Relaxed structures from a DFT study of these cases:
- an O vacancy near the interface of amorphous SiO2 on amorphous InGaZnO4 (model 2)
- an O vacancy with added H near the interface of amorphous SiO2 on amorphous InGaZnO4 (model 2)

They can include metastable forms and reference structures, such as a clean host or a free molecule. Learned potentials proposed many of the starting structures, and made any amorphous part.

A periodic cell (Ga20HIn20O149Si35Zn20, charge +3), relaxed in r2SCAN:
245
Lattice="11 0 0 0 11 0 0 0 26.7144" pbc="T T T"
In 8.393 5.8 0.046
In 10.994 9.012 0.021
Zn 9.026 1.159 0.195
O 7.006 1.465 0.169
O 3.551 9.008 0.177
Zn 10.752 3.524 0.55
O 7.251 3.96 0.533
O 6.67 6.883 0.717
Zn 5.88 0.148 0.875
O 6.782 9.466 0.879
O 9.724 10.533 0.936
Ga 2.55 10.482 1.062
Zn 2.664 7.529 1.224
O 9.736 7.806 1.264
O 4.225 0.066 1.739
Zn 2.38 2.519 1.669
O 3.94 6.186 1.681
O 9.622 2.426 1.839
O 1.444 9.159 1.8
O 1.063 4.072 1.95
O 1.6 0.824 2.112
O 9.093 5.329 2.053
In 8.489 9.216 2.206
Zn 10.723 6.553 2.285
Zn 10.577 0.667 2.374
In 7.904 3.442 2.533
In 5.699 6.648 2.557
O 1.475 6.811 2.955
O 3.424 3.231 3.081
In 2.799 5.194 3.131
O 6.631 2.006 3.341
O 7.448 7.637 3.403
Ga 4.58 10.236 3.376
O 8.979 10.794 3.494
In 0.014 3.515 3.639
O 6.757 5.066 3.598
Ga 1.658 8.572 3.598
O 3.568 8.722 3.681
O 6.372 10.178 3.727
Ga 8.496 6.002 3.76
Zn 4.847 2.353 3.974
Zn 1.95 0.778 4.12
Ga 7.405 0.641 4.336
O 0.245 1.627 4.332
O 9.163 4.074 4.35
O 3.855 0.583 4.431
O 4.416 6.205 4.427
O 10.03 6.805 4.379
O 0.946 9.981 4.598
O 1.506 4.612 5.018
Zn 6.896 8.662 5.048
Zn 10.134 0.083 5.099
Ga 5.763 5.123 5.264
Ga 3.742 7.667 5.444
O 1.83 7.752 5.541
O 8.641 1.298 5.596
O 4.626 3.608 5.591
O 5.047 8.968 5.946
Ga 2.785 3.614 5.986
In 0.286 6.309 5.951
O 6.665 6.736 6.087
O 8.289 9.563 6.065
O 6.164 0.947 6.191
In 9.027 3.206 6.301
O 7.082 4.229 6.349
O 2.522 1.791 6.395
Ga 1.125 9.451 6.424
In 4.324 10.993 6.406
O 0.01 10.933 6.919
O 9.597 5.301 7.006
Zn 6.114 2.7 7.126
O 3.996 6.702 7.116
Zn 7.834 0.379 7.204
Ga 7.783 5.796 7.223
Ga 0.921 1.454 7.328
O 10.856 2.937 7.344
O 2.709 9.857 7.254
O 10.903 8.305 7.422
Zn 5.624 7.747 7.461
Ga 9.105 8.847 7.49
O 2.757 4.094 7.772
O 7.992 2.283 8.07
O 1.091 6.117 8.189
Ga 2.963 5.85 8.326
O 8.308 7.388 8.307
Zn 3.388 2.362 8.442
Zn 10.944 4.538 8.362
O 4.45 0.543 8.508
O 8.433 10.146 8.719
O 5.282 3.05 8.879
O 1.725 1.48 9.034
O 7.119 5.303 8.974
O 5.481 8.731 9.044
In 3.582 9.661 9.126
Ga 0.675 7.798 9.162
Ga 8.581 2.73 9.724
Ga 8.666 6.178 9.749
O 2.593 7.772 9.652
Ga 5.613 4.634 9.783
Zn 9.916 10.643 9.905
O 9.526 4.429 9.966
O 3.95 5.517 9.954
O 0.496 9.522 10.004
O 9.966 1.583 10.117
In 7.169 9.053 10.161
In 5.303 1.242 10.254
O 10.424 6.946 10.285
Ga 0.7 2.112 10.378
O 1.286 3.844 10.826
O 7.315 2.111 11.003
O 3.516 10.646 11.019
O 7.915 7.219 11.097
Ga 3.592 7.158 11.169
O 4.258 2.765 11.287
Zn 10.991 5.229 11.253
O 6.168 10.602 11.337
Ga 3.013 4.089 11.522
O 8.852 9.795 11.452
O 6.15 4.84 11.6
In 1.577 10.09 11.682
O 5.229 7.893 11.784
O 0.881 1.093 11.889
In 9.689 7.961 12.236
Zn 5.973 3.149 12.319
O 3.004 5.798 12.338
In 7.778 0.479 12.371
O 2.751 8.423 12.425
In 6.578 6.567 12.613
In 4.551 9.737 12.652
O 10.873 6.237 12.864
Zn 1.477 7.176 13.334
O 0.335 9.053 13.321
O 2.838 3.506 13.397
O 6.211 1.769 13.491
In 1.67 1.878 13.557
O 8.216 7.274 13.728
H 10.803 4.463 13.817
O 2.156 10.863 13.845
O 10.802 3.513 14.079
O 8.501 10.924 14.139
In 3.522 5.178 14.339
O 5.423 6.119 14.414
O 5.35 10.508 14.363
Si 1.023 9.93 14.553
Si 5.58 1.038 14.806
O 2.24 6.583 15.143
O 10.897 10.866 15.222
O 4.063 1.65 15.251
Si 8.413 7.496 15.332
Si 9.331 10.384 15.375
O 9.367 8.77 15.523
O 1.41 2.482 15.671
Si 10.77 3.143 15.694
O 4.274 8.135 15.696
O 1.732 9.038 15.676
Si 5.487 7.068 15.783
O 9.418 2.286 15.912
O 6.922 7.748 15.934
O 6.674 1.414 15.964
O 9.11 6.222 16.01
Si 2.712 7.841 16.1
Si 3.043 2.463 16.203
O 3.721 3.996 16.254
Si 8.15 1.466 16.668
O 10.784 4.38 16.701
O 8.73 10.969 16.757
O 5.155 6.053 16.985
Si 9.653 5.417 17.307
Si 4.678 4.619 17.521
O 2.928 1.896 17.658
O 2.614 7.603 17.669
O 5.946 3.705 17.828
O 8.398 4.66 17.954
O 7.961 2.107 18.124
O 10.351 6.378 18.368
O 0.591 0.845 18.492
Si 7.4 3.551 18.574
O 3.683 4.739 18.745
Si 1.883 1.784 18.897
O 1.35 3.243 19.315
Si 2.607 7.945 19.262
O 9.792 9.781 19.386
O 3.01 9.477 19.549
Si 10.759 0.065 19.68
O 1.156 7.562 19.823
Si 10.844 6.639 19.9
O 2.827 1.101 20.003
O 3.674 7.019 20.018
O 7.295 3.685 20.159
Si 3.818 5.436 20.222
O 9.853 1.167 20.464
O 0.126 5.196 20.592
Si 2.52 10.623 20.596
Si 1.245 4.031 20.741
O 9.743 7.498 20.705
O 0.923 10.515 20.67
O 5.289 5.229 20.763
Si 9.255 9.035 20.771
O 2.656 4.751 21.098
O 7.66 9.08 21.08
Si 6.483 4.366 21.396
O 0.955 2.875 21.825
Si 9.319 0.648 21.919
O 7.7 0.574 22.019
O 9.787 10.052 21.969
O 3.138 10.549 22.048
O 7.4 5.372 22.219
O 5.808 3.196 22.267
Si 7.174 10.039 22.326
O 5.585 9.884 22.386
O 9.979 1.598 23.04
Si 4.344 10.622 23.095
Si 0.436 2.291 23.234
O 9.657 5.008 23.391
O 8.74 7.398 23.357
O 4.837 1.094 23.508
Si 8.262 5.846 23.5
Si 5.278 2.626 23.658
O 7.785 9.732 23.804
O 1.363 1.212 24.033
O 3.936 3.39 24.209
O 0.506 3.503 24.284
O 0.96 6.027 24.272
Si 8.838 8.639 24.392
O 3.809 9.904 24.426
Si 10.796 4.923 24.501
O 6.45 2.836 24.768
O 3.24 7.31 24.834
O 10.289 9.131 24.816
O 7.548 5.577 24.894
Si 2.058 6.361 25.407
O 5.589 8.335 25.416
Si 3.999 8.634 25.385
Si 1.206 1.243 25.656
Si 3.454 3.522 25.74
O 8.162 8.114 25.808
O 2.718 4.94 25.962
O 10.239 4.946 26.047
O 10.792 1.819 26.207
O 1.524 10.773 26.246
O 2.392 2.327 26.268
Si 6.367 2.92 26.382
Si 6.721 8.229 26.527
O 1.294 7.143 26.604
O 4.757 3.177 26.7

A periodic cell (Ga20HIn20O149Si35Zn20, charge +3), relaxed in r2SCAN:
245
Lattice="11 0 0 0 11 0 0 0 26.7144" pbc="T T T"
In 8.381 5.793 0.045
In 10.969 8.998 0.011
Zn 8.987 1.161 0.124
O 6.986 1.455 0.153
O 3.526 9.014 0.191
O 7.266 3.938 0.532
Zn 10.745 3.541 0.583
O 6.669 6.876 0.724
Zn 5.848 0.141 0.856
O 6.746 9.459 0.876
O 9.649 10.523 0.86
Ga 2.526 10.492 1.081
Zn 2.652 7.531 1.235
O 9.725 7.824 1.283
O 4.194 0.095 1.739
Zn 2.38 2.535 1.682
O 3.939 6.19 1.686
O 1.402 9.192 1.807
O 9.673 2.423 1.907
O 1.065 4.084 1.972
O 9.097 5.335 2.043
O 1.534 0.858 2.16
In 8.457 9.23 2.21
Zn 10.554 0.603 2.253
Zn 10.726 6.569 2.29
In 7.932 3.455 2.546
In 5.698 6.658 2.564
O 1.487 6.842 2.941
O 3.43 3.243 3.088
In 2.801 5.212 3.147
O 6.648 2.026 3.331
O 7.45 7.652 3.406
Ga 4.601 10.258 3.376
O 9.04 10.827 3.465
O 6.778 5.086 3.601
Ga 1.652 8.6 3.602
In 0.04 3.462 3.656
O 3.569 8.753 3.665
O 6.411 10.205 3.685
Ga 8.513 6.016 3.756
Zn 4.869 2.383 3.978
Zn 1.969 0.803 4.133
Ga 7.428 0.669 4.332
O 9.196 4.093 4.347
O 3.881 0.606 4.423
O 4.442 6.243 4.431
O 10.042 6.833 4.366
O 0.961 10.02 4.6
O 0.4 1.756 4.683
O 1.547 4.669 5.022
Zn 6.912 8.681 5.05
Zn 10.191 0.141 5.076
Ga 5.8 5.164 5.272
Ga 3.75 7.71 5.434
O 1.829 7.787 5.528
O 8.677 1.325 5.575
O 4.668 3.655 5.581
In 0.298 6.336 5.942
O 5.072 9.005 5.918
Ga 2.832 3.683 5.99
O 6.689 6.765 6.112
O 8.31 9.577 6.053
O 6.2 0.978 6.155
In 9.065 3.233 6.303
O 7.125 4.264 6.349
In 4.354 0.038 6.405
O 2.644 1.855 6.433
Ga 1.141 9.483 6.439
O 0.035 10.961 6.929
O 9.631 5.333 6.995
Zn 6.148 2.732 7.114
O 3.979 6.772 7.109
Zn 7.864 0.411 7.186
Ga 0.957 1.513 7.214
Ga 7.813 5.822 7.246
O 2.745 9.881 7.234
O 10.867 2.971 7.386
O 10.932 8.334 7.448
Zn 5.626 7.776 7.455
Ga 9.136 8.874 7.481
O 2.777 4.168 7.771
O 8.004 2.315 8.061
Ga 2.976 5.915 8.345
O 1.092 6.161 8.265
O 8.381 7.405 8.327
Zn 3.415 2.401 8.402
Zn 10.972 4.58 8.362
O 4.514 0.554 8.503
O 8.457 10.184 8.692
O 5.296 3.08 8.851
O 1.759 1.501 8.951
O 7.116 5.348 8.985
O 5.499 8.751 9.039
In 3.607 9.697 9.114
Ga 0.676 7.829 9.219
Ga 8.57 2.769 9.724
O 2.6 7.833 9.662
Ga 5.609 4.643 9.81
Ga 8.642 6.22 9.794
O 4.005 5.616 9.942
Zn 9.939 10.723 9.872
O 9.507 4.486 9.982
O 9.975 1.648 10.073
In 7.178 9.145 10.132
O 0.466 9.539 10.053
In 5.291 1.291 10.27
Ga 0.726 2.138 10.273
O 10.463 6.979 10.444
O 1.291 3.867 10.786
O 7.324 2.144 11.016
O 3.551 10.699 11.001
O 7.911 7.326 11.1
Zn 10.96 5.179 11.248
Ga 3.603 7.165 11.16
O 4.35 2.921 11.251
O 6.177 10.646 11.34
O 8.851 9.921 11.421
Ga 2.968 4.064 11.59
O 6.265 4.873 11.594
In 1.611 10.162 11.678
O 0.939 1.129 11.766
O 5.223 7.909 11.798
In 9.645 8.125 12.217
O 2.95 5.817 12.338
In 7.761 0.527 12.424
Zn 6.036 3.203 12.355
O 2.757 8.476 12.403
In 6.581 6.605 12.619
In 4.575 9.764 12.627
O 10.901 6.193 12.935
O 0.308 8.985 13.341
O 2.788 3.456 13.398
Zn 1.558 7.253 13.356
O 6.205 1.788 13.51
In 1.359 1.967 13.557
H 10.618 5.659 13.695
O 8.275 7.258 13.707
O 1.996 10.936 13.813
O 10.732 3.196 14.054
O 8.429 10.73 14.136
O 5.334 10.513 14.347
In 3.465 5.121 14.358
O 5.378 6.086 14.379
Si 0.958 9.94 14.556
Si 5.549 1.037 14.819
O 2.223 6.592 15.137
O 4.056 1.629 15.27
Si 8.405 7.441 15.332
O 10.806 10.811 15.26
Si 9.253 10.306 15.425
O 9.358 8.694 15.605
O 1.749 9.061 15.637
Si 10.705 3.025 15.65
O 4.27 8.122 15.676
O 1.405 2.421 15.751
Si 5.456 7.025 15.752
O 6.898 7.695 15.88
O 6.638 1.38 15.982
O 9.346 2.212 16.034
O 9.066 6.131 15.97
Si 2.709 7.856 16.087
Si 3.01 2.412 16.215
O 3.684 3.965 16.256
O 10.742 4.31 16.623
Si 8.085 1.401 16.739
O 8.625 10.884 16.794
O 5.127 6.018 16.957
Si 9.625 5.317 17.266
Si 4.637 4.593 17.516
O 2.975 1.871 17.695
O 2.61 7.623 17.653
O 5.898 3.682 17.851
O 8.374 4.557 17.921
O 7.848 2.015 18.204
O 10.304 6.297 18.33
O 0.607 0.814 18.502
Si 7.351 3.5 18.589
O 3.645 4.754 18.738
Si 1.896 1.764 18.902
Si 2.566 7.943 19.25
O 1.343 3.22 19.313
O 9.785 9.771 19.38
O 2.971 9.471 19.555
Si 10.758 0.049 19.684
O 1.098 7.55 19.758
Si 10.8 6.606 19.852
O 2.81 1.091 20.044
O 3.616 7.019 20.03
O 7.27 3.698 20.17
Si 3.784 5.437 20.218
O 9.848 1.153 20.464
O 0.108 5.182 20.574
Si 2.498 10.608 20.617
Si 1.226 4.016 20.731
O 9.7 7.471 20.658
O 0.901 10.501 20.698
O 5.26 5.244 20.756
Si 9.232 9.015 20.752
O 2.635 4.735 21.1
O 7.637 9.07 21.07
Si 6.451 4.381 21.395
O 0.93 2.868 21.825
Si 9.309 0.628 21.913
O 7.688 0.565 22.013
O 9.761 10.026 21.962
O 3.116 10.511 22.07
O 7.367 5.382 22.226
O 5.772 3.215 22.269
Si 7.16 10.03 22.317
O 5.571 9.881 22.393
O 9.969 1.569 23.044
Si 4.331 10.618 23.101
Si 0.418 2.281 23.231
O 9.63 4.997 23.398
O 8.728 7.392 23.355
O 4.813 1.101 23.492
Si 8.239 5.844 23.501
Si 5.252 2.631 23.656
O 7.769 9.727 23.8
O 1.349 1.215 24.049
O 3.91 3.389 24.221
O 0.482 3.494 24.283
O 0.935 6.022 24.282
Si 8.823 8.636 24.385
Si 10.774 4.913 24.503
O 3.816 9.923 24.454
O 6.427 2.838 24.765
O 3.202 7.329 24.836
O 10.279 9.121 24.805
O 7.527 5.58 24.899
Si 2.033 6.367 25.413
O 5.561 8.309 25.426
Si 3.978 8.638 25.398
Si 1.186 1.263 25.668
Si 3.441 3.534 25.751
O 8.148 8.118 25.807
O 2.706 4.953 25.97
O 10.225 4.936 26.053
O 10.767 1.835 26.223
O 2.372 2.344 26.289
O 1.498 10.8 26.276
Si 6.355 2.921 26.379
Si 6.706 8.219 26.527
O 1.274 7.144 26.616
O 4.748 3.189 26.707

A periodic cell (Ga20HIn20O149Si35Zn20, charge +3), relaxed in r2SCAN:
245
Lattice="11 0 0 0 11 0 0 0 26.7144" pbc="T T T"
In 10.943 8.943 0.003
O 6.976 1.408 0.084
In 8.374 5.774 0.069
O 3.486 8.993 0.17
O 7.254 3.892 0.542
Zn 10.703 3.501 0.612
O 6.654 6.855 0.724
Zn 5.816 0.123 0.825
O 9.594 10.476 0.825
O 6.704 9.434 0.867
Ga 2.488 10.469 1.066
Zn 2.636 7.507 1.23
O 9.686 7.775 1.274
O 4.162 0.075 1.713
Zn 2.337 2.51 1.665
O 3.919 6.157 1.671
O 1.361 9.172 1.793
O 9.721 2.425 2.014
O 1.042 4.066 1.987
O 9.071 5.296 2.062
Zn 10.494 0.574 2.187
O 1.484 0.838 2.157
In 8.409 9.186 2.205
Zn 10.698 6.534 2.303
In 7.924 3.414 2.558
In 5.679 6.601 2.558
O 1.467 6.822 2.921
O 3.416 3.212 3.046
In 2.766 5.177 3.125
O 6.63 1.974 3.303
Ga 4.579 10.221 3.341
O 7.429 7.6 3.413
O 9.018 10.782 3.452
O 6.759 5.039 3.617
Ga 1.619 8.575 3.592
O 3.539 8.724 3.637
In 0.015 3.413 3.675
O 6.389 10.152 3.651
Ga 8.498 5.97 3.785
Zn 4.842 2.342 3.925
Zn 1.943 0.773 4.116
Ga 7.396 0.62 4.326
O 3.86 0.565 4.398
O 9.175 4.08 4.38
O 4.416 6.205 4.411
O 10.03 6.799 4.376
O 0.932 10.005 4.582
O 0.426 1.756 4.79
Zn 10.177 0.126 5.043
O 1.544 4.646 5.016
Zn 6.875 8.633 5.038
Ga 5.769 5.136 5.275
Ga 3.714 7.671 5.406
O 8.662 1.307 5.55
O 4.662 3.604 5.54
O 1.797 7.774 5.508
O 5.044 8.955 5.895
Ga 2.832 3.667 5.982
In 0.277 6.304 5.958
O 6.201 0.875 6.095
O 6.644 6.711 6.137
O 8.256 9.518 6.066
In 9.036 3.215 6.323
O 2.643 1.829 6.412
O 7.069 4.222 6.4
Ga 1.095 9.47 6.427
In 4.33 10.964 6.372
O 10.995 10.947 6.91
Zn 6.12 2.618 6.992
O 9.549 5.328 7.04
Ga 0.902 1.524 7.119
O 3.961 6.731 7.069
Zn 7.89 0.346 7.166
O 2.708 9.843 7.225
Ga 7.729 5.765 7.314
O 10.849 2.998 7.387
O 10.868 8.312 7.421
Zn 5.575 7.767 7.46
Ga 9.058 8.778 7.492
O 2.833 4.14 7.765
O 7.981 2.243 8.051
O 1.076 6.151 8.145
Zn 3.361 2.269 8.32
Ga 2.931 5.909 8.3
Zn 10.905 4.605 8.408
O 8.217 7.348 8.377
O 4.554 0.444 8.47
O 5.214 2.892 8.716
O 8.445 10.115 8.699
O 1.709 1.471 8.889
O 7.046 5.197 9.139
O 5.437 8.674 9.085
In 3.56 9.691 9.126
Ga 0.654 7.826 9.172
Ga 5.426 4.477 9.601
O 2.586 7.797 9.632
Ga 8.618 2.728 9.688
Ga 8.651 6.151 9.842
Zn 9.961 10.672 9.843
O 3.965 5.608 9.898
O 9.538 4.424 9.986
O 0.532 9.542 10.028
O 10.012 1.605 10.054
In 7.181 9.017 10.13
In 5.414 1.231 10.201
Ga 0.748 2.185 10.231
O 10.398 6.94 10.234
O 1.382 3.919 10.75
O 7.359 2.087 10.967
O 3.605 10.805 10.993
O 7.905 7.24 11.146
O 4.843 3.517 11.191
Ga 3.618 7.24 11.152
Zn 0.051 5.255 11.345
O 6.225 10.578 11.303
O 8.891 9.837 11.399
Ga 3.093 4.231 11.505
O 1.031 1.206 11.725
In 1.621 10.226 11.693
O 5.272 7.877 11.821
In 9.74 8.073 12.226
O 3.026 5.908 12.337
In 7.806 0.417 12.409
Zn 6.376 3.225 12.383
O 2.809 8.562 12.368
In 4.601 9.798 12.624
O 7.421 4.764 12.672
O 10.942 6.448 12.791
In 6.661 6.712 12.788
O 2.975 3.484 13.26
H 8.167 4.65 13.278
O 0.377 9.181 13.331
O 6.159 1.671 13.38
Zn 1.521 7.338 13.353
In 1.456 2.079 13.496
O 2.084 0.067 13.829
O 8.291 7.511 13.785
O 10.766 3.211 13.966
O 8.522 10.77 14.152
In 3.474 5.184 14.341
O 5.362 6.203 14.445
O 5.35 10.487 14.38
Si 1.036 10.076 14.568
Si 5.571 1.036 14.778
O 2.278 6.686 15.112
O 4.104 1.674 15.25
O 10.883 10.919 15.308
Si 8.439 7.573 15.407
Si 9.343 10.381 15.459
Si 10.73 3.113 15.565
O 1.805 9.161 15.638
O 1.467 2.547 15.674
O 9.434 8.782 15.731
Si 5.471 7.125 15.831
O 4.293 8.225 15.791
O 6.687 1.458 15.891
O 9.357 2.32 15.964
O 9.032 6.211 16.002
O 6.917 7.791 15.954
Si 2.719 7.932 16.104
Si 3.051 2.466 16.183
O 3.736 4.016 16.229
O 10.763 4.389 16.548
Si 8.117 1.494 16.684
O 8.677 10.992 16.794
O 5.135 6.096 17.018
Si 9.66 5.378 17.245
Si 4.668 4.642 17.507
O 2.961 1.902 17.651
O 2.531 7.652 17.659
O 5.949 3.751 17.814
O 8.443 4.61 17.958
O 7.869 2.081 18.156
O 10.379 6.334 18.309
O 0.603 0.824 18.475
Si 7.387 3.558 18.574
O 3.665 4.723 18.73
Si 1.892 1.779 18.865
O 1.327 3.225 19.298
Si 2.557 7.95 19.258
O 9.797 9.769 19.36
O 2.975 9.473 19.574
Si 10.755 0.061 19.657
O 1.115 7.554 19.834
Si 10.81 6.613 19.854
O 2.818 1.104 19.996
O 3.634 7.012 19.985
O 7.266 3.715 20.16
Si 3.779 5.431 20.201
O 9.826 1.153 20.435
O 0.083 5.177 20.57
O 9.685 7.468 20.639
Si 2.498 10.637 20.602
Si 1.21 4.018 20.716
Si 9.229 9.015 20.724
O 0.899 10.54 20.687
O 5.241 5.237 20.776
O 7.632 9.066 21.041
O 2.615 4.748 21.078
Si 6.431 4.362 21.393
O 0.924 2.87 21.819
Si 9.291 0.623 21.882
O 9.751 10.024 21.939
O 7.671 0.556 21.992
O 3.114 10.578 22.06
O 5.751 3.172 22.243
O 7.332 5.346 22.261
Si 7.147 10.019 22.289
O 5.557 9.863 22.367
O 9.946 1.565 23.018
Si 4.33 10.607 23.093
Si 0.399 2.266 23.212
O 9.599 4.964 23.42
O 8.704 7.366 23.355
O 4.852 1.062 23.539
Si 8.214 5.82 23.521
Si 5.25 2.61 23.645
O 7.754 9.714 23.776
O 1.31 1.187 24.036
O 3.893 3.347 24.205
O 0.457 3.458 24.29
O 0.905 5.986 24.289
Si 8.796 8.618 24.374
O 3.79 9.883 24.423
Si 10.748 4.876 24.518
O 6.428 2.865 24.744
O 3.173 7.296 24.824
O 10.25 9.11 24.8
O 7.514 5.576 24.929
Si 2.014 6.329 25.409
O 5.528 8.273 25.42
Si 3.946 8.608 25.38
Si 1.145 1.24 25.654
Si 3.422 3.494 25.735
O 8.118 8.12 25.799
O 2.697 4.918 25.958
O 10.207 4.892 26.071
O 10.713 1.794 26.222
O 2.331 2.32 26.276
O 1.458 10.78 26.267
Si 6.347 2.898 26.359
Si 6.676 8.192 26.517
O 1.255 7.107 26.614
Zn 8.936 1.028 26.658
O 4.733 3.135 26.685

A periodic cell (Ga20HIn20O149Si35Zn20, charge +3), relaxed in r2SCAN:
245
Lattice="11 0 0 0 11 0 0 0 26.7144" pbc="T T T"
In 8.409 5.813 0.046
In 0.001 9.03 0.017
Zn 9.034 1.179 0.193
O 7.014 1.48 0.167
O 3.565 9.013 0.185
O 7.267 3.972 0.528
Zn 10.767 3.541 0.551
O 6.691 6.895 0.719
Zn 5.888 0.159 0.863
O 6.791 9.479 0.87
O 9.731 10.55 0.927
Ga 2.562 10.493 1.063
Zn 2.669 7.536 1.222
O 9.748 7.826 1.264
O 4.236 0.085 1.733
Zn 2.393 2.534 1.67
O 3.957 6.201 1.678
O 9.64 2.442 1.841
O 1.455 9.175 1.801
O 1.08 4.088 1.947
O 1.61 0.839 2.113
O 9.114 5.346 2.05
In 8.498 9.239 2.203
Zn 10.738 6.58 2.288
Zn 10.594 0.681 2.364
In 7.924 3.462 2.532
In 5.713 6.67 2.556
O 1.495 6.829 2.947
O 3.442 3.246 3.077
In 2.819 5.211 3.13
O 6.652 2.025 3.337
O 7.468 7.656 3.397
Ga 4.605 10.254 3.368
O 9.006 10.822 3.485
In 0.036 3.535 3.642
O 6.777 5.087 3.588
Ga 1.685 8.589 3.599
O 3.597 8.74 3.678
O 6.399 10.198 3.713
Ga 8.517 6.022 3.758
Zn 4.867 2.369 3.967
Zn 1.977 0.801 4.118
Ga 7.429 0.663 4.333
O 9.186 4.1 4.35
O 3.882 0.596 4.426
O 0.28 1.657 4.355
O 4.43 6.223 4.428
O 10.053 6.821 4.385
O 0.972 10.004 4.593
O 1.535 4.638 5.013
Zn 6.916 8.682 5.041
Zn 10.16 0.108 5.091
Ga 5.785 5.141 5.251
Ga 3.769 7.687 5.45
O 1.857 7.775 5.53
O 8.671 1.333 5.586
O 4.656 3.627 5.578
Ga 2.818 3.65 5.984
In 0.316 6.326 5.957
O 5.079 8.988 5.951
O 8.32 9.595 6.034
O 6.678 6.755 6.067
O 6.193 0.965 6.18
In 9.057 3.238 6.304
O 7.105 4.25 6.339
In 4.353 0.008 6.403
O 2.563 1.823 6.379
Ga 1.153 9.476 6.417
O 0.042 10.963 6.913
O 9.607 5.332 7.026
Zn 6.142 2.72 7.114
O 4.018 6.743 7.132
Zn 7.871 0.419 7.19
Ga 7.787 5.818 7.211
Ga 0.951 1.496 7.292
O 10.899 2.989 7.327
O 2.737 9.867 7.253
O 10.931 8.329 7.407
Zn 5.659 7.765 7.469
Ga 9.137 8.869 7.45
O 2.822 4.125 7.769
O 8.011 2.317 8.064
O 1.124 6.133 8.156
Ga 2.996 5.877 8.345
O 8.299 7.434 8.265
Zn 3.433 2.376 8.415
Zn 10.95 4.572 8.39
O 4.488 0.533 8.508
O 8.496 10.188 8.68
O 5.319 3.047 8.872
O 1.768 1.514 8.991
O 7.114 5.351 8.971
O 5.507 8.726 9.074
In 3.605 9.649 9.124
Ga 0.695 7.801 9.15
Ga 8.588 2.752 9.728
Ga 8.694 6.216 9.701
O 2.612 7.759 9.669
Ga 5.625 4.627 9.791
Zn 9.992 10.692 9.867
O 9.998 1.622 10.044
O 9.52 4.449 9.98
O 3.976 5.532 9.987
O 0.521 9.508 10.028
In 7.23 9.146 10.095
O 10.424 6.94 10.215
In 5.304 1.234 10.268
Ga 0.727 2.15 10.317
O 1.282 3.881 10.817
O 7.339 2.1 11.016
O 7.949 7.317 11.025
O 3.563 10.646 11.013
Ga 3.57 7.133 11.214
O 4.329 2.827 11.268
Zn 10.948 5.223 11.335
O 8.897 9.881 11.418
O 6.204 10.602 11.36
Ga 3.001 4.052 11.558
O 6.245 4.824 11.602
In 1.611 10.132 11.699
O 0.925 1.086 11.773
O 5.191 7.849 11.883
In 9.712 8.063 12.168
Zn 6.016 3.128 12.321
In 7.807 0.495 12.416
O 3.016 5.763 12.399
O 2.749 8.447 12.441
In 6.66 6.592 12.485
In 4.585 9.745 12.65
O 10.855 6.413 12.793
Zn 1.421 7.301 13.343
O 2.783 3.391 13.377
O 0.326 9.13 13.356
O 6.239 1.774 13.537
In 1.337 1.937 13.56
O 8.184 7.294 13.696
O 2.066 10.985 13.877
O 10.684 3.068 14.06
O 8.474 10.794 14.161
In 3.144 5.069 14.409
O 5.32 10.505 14.383
O 5.451 5.885 14.531
Si 0.999 10.004 14.592
Si 5.567 1.03 14.837
H 5.97 5.108 14.801
O 2.089 6.617 15.18
O 4.094 1.667 15.298
Si 8.388 7.461 15.304
O 10.841 10.836 15.338
Si 9.287 10.316 15.437
O 4.244 7.992 15.551
O 9.367 8.694 15.568
Si 10.686 3.012 15.657
O 1.79 9.11 15.674
O 1.429 2.481 15.77
Si 5.475 7.033 15.877
O 6.88 7.747 15.894
O 6.646 1.365 16.011
O 8.951 6.131 15.982
O 9.349 2.203 16.116
Si 2.683 7.857 16.083
Si 3.024 2.421 16.233
O 3.686 4.002 16.285
O 10.714 4.34 16.573
Si 8.087 1.369 16.781
O 8.628 10.852 16.813
O 5.191 6.027 17.074
Si 9.582 5.312 17.239
Si 4.629 4.59 17.576
O 2.998 1.88 17.713
O 2.729 7.642 17.651
O 5.879 3.653 17.869
O 8.357 4.508 17.895
O 7.819 1.973 18.248
O 10.252 6.291 18.311
O 0.623 0.826 18.509
Si 7.344 3.471 18.604
O 3.632 4.772 18.781
Si 1.909 1.775 18.915
Si 2.582 7.957 19.249
O 1.362 3.235 19.315
O 9.797 9.785 19.378
O 2.981 9.483 19.556
Si 10.771 0.059 19.689
O 1.088 7.556 19.658
Si 10.792 6.613 19.815
O 2.82 1.103 20.058
O 3.594 7.033 20.077
O 7.27 3.722 20.174
Si 3.776 5.452 20.268
O 9.863 1.164 20.468
O 0.121 5.2 20.547
O 9.72 7.485 20.647
Si 2.509 10.618 20.626
Si 1.224 4.026 20.735
Si 9.245 9.026 20.75
O 0.913 10.502 20.7
O 5.261 5.263 20.781
O 2.63 4.739 21.138
O 7.651 9.075 21.065
Si 6.463 4.404 21.41
O 0.911 2.875 21.816
Si 9.319 0.637 21.917
O 7.699 0.571 22.004
O 9.774 10.035 21.96
O 3.13 10.511 22.075
O 7.388 5.409 22.223
O 5.796 3.228 22.275
Si 7.173 10.037 22.314
O 5.585 9.886 22.382
O 9.974 1.575 23.051
Si 4.351 10.625 23.101
Si 0.424 2.288 23.234
O 9.657 5.017 23.382
O 8.762 7.413 23.35
O 4.835 1.109 23.481
Si 8.268 5.867 23.499
Si 5.274 2.638 23.659
O 7.784 9.736 23.794
O 1.367 1.223 24.032
O 3.933 3.399 24.213
O 0.499 3.507 24.276
O 0.964 6.033 24.266
Si 8.849 8.656 24.385
Si 10.798 4.931 24.493
O 3.841 9.929 24.452
O 6.449 2.842 24.766
O 3.238 7.331 24.826
O 10.297 9.158 24.81
O 7.558 5.598 24.894
Si 2.06 6.377 25.401
O 5.596 8.324 25.416
Si 4.011 8.641 25.392
Si 1.216 1.257 25.657
Si 3.46 3.54 25.744
O 8.176 8.129 25.801
O 2.724 4.959 25.961
O 10.247 4.956 26.04
O 10.803 1.834 26.209
O 1.537 10.787 26.246
O 2.4 2.343 26.269
Si 6.375 2.935 26.381
Si 6.736 8.237 26.523
O 1.298 7.159 26.597
O 4.765 3.198 26.701
